Relaxed crystal structures

Ho2SnTe (I41/amd), relaxed in HSE06:
{"group": "I4_1/amd", "origin": 2, "cell": {"a": 6.147, "c": 12.368}, "sites": [["Ho", "8e", 0, 0.25, 0.1199], ["Sn", "4a", 0, 0.75, 0.125], ["Te", "4b", 0, 0.25, 0.375]]}
